Relaxed surfaces of Hf2Ir6H (Fm-3m)

Miller indices refer to the conventional cell with roughly a = 8.0 Å. A slab's termination, or an adsorbate's site, needn't be the most stable one. Unless it was free, the lattice is the bulk crystal's, which may come from another functional.

A (111) slab (3 H, 6 Hf and 18 Ir atoms), relaxed in r2SCAN:
27
Lattice="5.607 0 0 -2.8035 4.8558 0 0 0 26.4699" pbc="T T F"
H 0 0 6.852
Hf 2.804 1.619 7.56
Ir 0 1.693 7.593
Ir -1.337 4.009 7.593
Ir 1.337 4.009 7.593
Ir 1.416 0.817 9.796
Ir 4.191 0.817 9.796
Ir 2.804 3.221 9.796
Hf 0 3.237 9.858
Hf 0 0 12.072
Ir 2.804 0.025 12.08
Ir 1.423 2.415 12.08
Ir 4.184 2.415 12.08
H 0 3.237 13.235
Ir 0 1.594 14.39
Hf 2.804 1.619 14.398
Ir -1.423 4.059 14.39
Ir 1.423 4.059 14.39
Hf 0 3.237 16.612
Ir 1.388 0.801 16.674
Ir 4.219 0.801 16.674
Ir 2.804 3.254 16.674
Hf 0 0 18.91
Ir -1.337 2.465 18.877
Ir 1.337 2.465 18.877
Ir 0 4.781 18.877
H 2.804 1.619 19.618
